Relaxed surfaces of GaAlSn4K2 (P21)

Miller indices refer to the conventional cell with roughly a = 11.3 Å, b = 6.4 Å, c = 6.5 Å, beta = 89.8°. A slab's termination, or an adsorbate's site, needn't be the most stable one. Unless it was free, the lattice is the bulk crystal's, which may come from another functional.

A (100) slab (2 Al, 2 Ga, 4 K and 8 Sn atoms), relaxed in r2SCAN:
16
Lattice="6.3993 0 0 0 6.4935 0 0 0 25.8435" pbc="T T F"
K 3.891 2.407 7.797
Sn 5.33 5.495 8.689
Sn 0.872 0.909 9.246
Al 0.196 3.412 10.003
Ga 3.237 0.042 10.194
Sn 4.494 2.302 11.428
Sn 2.267 4.299 11.556
K 5.304 5.535 12.528
K 2.104 1.04 13.315
Sn 5.467 2.276 14.288
Sn 1.295 4.273 14.416
Ga 0.038 0.04 15.649
Al 3.395 3.164 15.84
Sn 4.071 5.666 16.597
Sn 2.131 1.08 17.155
K 0.691 4.168 18.047

A (100) slab (2 Al, 2 Ga, 4 K and 8 Sn atoms), relaxed in r2SCAN:
16
Lattice="6.3993 0 0 0 6.4935 0 0 0 26.0009" pbc="T T F"
K 2.458 0.82 7.857
Sn 1.028 4.274 8.779
Sn 5.531 2.322 9.298
Ga 6.228 6.366 10.088
Al 3.174 3.266 10.249
Sn 1.92 0.997 11.502
Sn 4.157 5.506 11.64
K 1.064 4.28 12.565
K 4.264 2.254 13.436
Sn 0.957 1.029 14.361
Sn 5.12 5.537 14.499
Al 6.373 3.269 15.752
Ga 3.028 0.169 15.913
Sn 2.331 4.213 16.703
Sn 4.228 2.261 17.222
K 5.658 5.714 18.144

A (101) slab (4 Al, 4 Ga, 8 K and 16 Sn atoms), relaxed in r2SCAN with the first 12 atoms held:
32
Lattice="6.3993 0 0 0 12.9863 0 0 0 25.5657" pbc="T T F"
Al 3.305 2.305 11.381
Sn 1.168 4.04 11.544
Ga 3.118 8.837 11.465
Sn 1.066 10.632 11.53
K 5.192 6.316 11.71
K 4.341 12.016 12.151
K 1.142 0.89 13.415
K 1.992 6.59 13.856
Sn 4.266 2.274 14.036
Sn 4.368 8.866 14.022
Ga 6.317 4.07 14.101
Al 0.106 10.602 14.185
K 1.982 2.969 7.849
K 1.959 9.679 7.947
Sn 4.224 5.48 8.168
Sn 4.284 12.019 8.232
Al 6.114 7.257 8.869
Ga 6.031 0.765 9.134
Sn 5.325 3.262 9.808
Sn 5.238 9.678 9.81
Sn 2.08 0.056 10.033
Sn 2.126 6.526 10.077
Sn 5.326 6.38 15.489
Sn 5.28 12.85 15.532
Sn 2.039 3.228 15.756
Sn 2.125 9.644 15.757
Ga 2.831 12.141 16.432
Al 2.914 5.649 16.696
Sn 1.084 0.887 17.333
Sn 1.025 7.426 17.397
K 5.159 3.227 17.619
K 5.182 9.937 17.716

A (10-1) slab (4 Al, 4 Ga, 8 K and 16 Sn atoms), relaxed in r2SCAN with the first 12 atoms held:
32
Lattice="6.3993 0 0 0 13.0271 0 0 0 25.4822" pbc="T T F"
Ga 6.317 7.434 11.34
Al 0.106 0.868 11.416
Sn 2.033 5.691 11.512
Sn 2.15 12.091 11.513
K 4.341 3.337 11.619
K 5.192 10.63 12.085
K 1.992 8.91 13.398
K 1.142 3.176 13.863
Sn 5.233 0.822 13.97
Sn 5.349 7.449 13.969
Al 3.305 5.645 14.067
Ga 3.118 12.105 14.142
K 1.289 0.079 7.842
K 1.189 6.689 7.896
Sn 5.337 4.193 8.144
Sn 5.366 10.743 8.172
Ga 3.466 2.432 8.851
Al 3.606 8.973 9.083
Sn 4.365 0.018 9.776
Sn 4.306 6.454 9.782
Sn 1.069 3.206 10.048
Sn 1.13 9.68 9.987
Sn 4.268 3.307 15.434
Sn 4.329 9.86 15.496
Sn 1.106 0.059 15.701
Sn 1.166 6.495 15.706
Al 0.406 10.567 16.399
Ga 0.267 4.081 16.631
Sn 2.137 2.32 17.338
Sn 2.167 8.797 17.31
K 4.489 6.434 17.64
K 4.389 12.851 17.587

A (301) slab (8 Al, 8 Ga, 16 K and 32 Sn atoms), relaxed in r2SCAN with the first 32 atoms held:
64
Lattice="6.3993 0 0 0 22.4702 0 0 0 27.2027" pbc="T T F"
Sn 5.349 6.846 11.037
Ga 6.317 4.217 11.052
K 5.192 10.579 11.113
Al 0.106 15.528 11.105
Sn 5.233 18.082 11.151
Sn 4.368 13.945 11.834
Sn 4.266 2.631 11.897
K 4.341 21.349 11.893
Sn 1.066 19.84 12.049
K 1.142 1.122 12.053
Sn 1.168 8.526 12.111
Sn 2.033 4.389 12.795
Al 3.305 6.943 12.841
K 1.992 11.892 12.833
Sn 2.15 15.625 12.909
Ga 3.118 18.254 12.894
Ga 6.317 9.835 14.309
Sn 5.349 12.464 14.294
Sn 5.233 1.23 14.408
K 5.192 16.197 14.37
Al 0.106 21.145 14.362
K 4.341 4.496 15.149
Sn 4.368 19.563 15.091
Sn 4.266 8.249 15.153
Sn 1.066 2.988 15.306
K 1.142 6.74 15.31
Sn 1.168 14.144 15.368
Sn 2.033 10.007 16.052
Al 3.305 12.561 16.098
K 1.992 17.51 16.089
Ga 3.118 1.402 16.151
Sn 2.15 21.243 16.166
Sn 5.225 12.4 7.76
K 4.335 4.442 8.119
Al 6.246 9.972 8.168
K 0.994 17.921 8.262
Sn 5.565 1.163 8.476
K 1.213 6.661 8.484
Sn 4.338 8.079 8.543
Ga 6.092 21.062 8.529
K 4.032 15.605 8.557
Sn 4.202 19.215 8.605
Sn 1.157 3.068 8.848
Sn 0.81 13.8 9.141
Al 3.135 1.296 9.528
Sn 2.145 21.108 9.502
Sn 2.22 9.907 9.591
Ga 3.147 12.56 9.567
Ga 6.346 15.529 17.636
Sn 5.42 18.182 17.612
Al 6.335 4.323 17.675
Sn 5.345 6.98 17.701
Sn 4.009 14.288 18.062
Sn 4.357 2.551 18.355
Sn 1.003 8.874 18.597
K 0.833 12.484 18.645
Sn 2.365 4.456 18.727
Ga 2.893 7.027 18.673
Sn 1.139 20.01 18.659
K 4.412 21.428 18.718
K 4.194 10.168 18.94
Al 3.047 18.117 19.035
K 1.135 1.177 19.083
Sn 2.025 15.689 19.442
